Relaxed crystal structures

InSb (P63mc), relaxed in r2SCAN:
{"group": "P6_3mc", "cell": {"a": 4.623, "c": 7.612}, "sites": [["In", "2b", "1/3", "2/3", 0], ["Sb", "2b", "1/3", "2/3", 0.374]]}

In3AlSb4 (I-42m), relaxed in r2SCAN:
{"group": "I-42m", "cell": {"a": 6.468, "c": 12.841}, "sites": [["Al", "2a", 0, 0, 0], ["In", "2b", 0, 0, 0.5], ["In", "4d", 0, 0.5, 0.25], ["Sb", "8i", 0.2394, 0.2394, 0.1206]]}

MgIn2SnSb4 (I-4), relaxed in r2SCAN:
{"group": "I-4", "cell": {"a": 6.536, "c": 13.084}, "sites": [["In", "2a", 0, 0, 0], ["Sn", "2b", 0, 0, 0.5], ["In", "2c", 0, 0.5, 0.25], ["Mg", "2d", 0, 0.5, 0.75], ["Sb", "8g", 0.2531, 0.2489, 0.1271]]}

NaInSn2Sb4 (I-42m), relaxed in r2SCAN:
{"group": "I-42m", "cell": {"a": 6.581, "c": 13.498}, "sites": [["Na", "2a", 0, 0, 0], ["In", "2b", 0, 0, 0.5], ["Sn", "4d", 0, 0.5, 0.25], ["Sb", "8i", 0.2534, 0.2534, 0.1255]]}

RbInS2 (I-42d), relaxed in r2SCAN:
{"group": "I-42d", "cell": {"a": 7.426, "c": 8.852}, "sites": [["In", "4a", 0, 0, 0], ["Rb", "4b", 0, 0, 0.5], ["S", "8d", 0.1622, 0.25, 0.125]]}

InSb (P42/mnm), relaxed in r2SCAN:
{"group": "P4_2/mnm", "cell": {"a": 8.008, "c": 4.643}, "sites": [["In", "4g", 0.3239, 0.6761, 0], ["Sb", "4f", 0.3182, 0.3182, 0]]}

CaIn2SnSb4 (I-4), relaxed in r2SCAN:
{"group": "I-4", "cell": {"a": 6.681, "c": 13.491}, "sites": [["In", "2a", 0, 0, 0], ["Sn", "2b", 0, 0, 0.5], ["In", "2c", 0, 0.5, 0.25], ["Ca", "2d", 0, 0.5, 0.75], ["Sb", "8g", 0.2397, 0.2638, 0.1205]]}

MgIn2SnSb4 (I-42m), relaxed in r2SCAN:
{"group": "I-42m", "cell": {"a": 6.555, "c": 13.02}, "sites": [["Mg", "2a", 0, 0, 0], ["Sn", "2b", 0, 0, 0.5], ["In", "4d", 0, 0.5, 0.25], ["Sb", "8i", 0.249, 0.249, 0.1241]]}
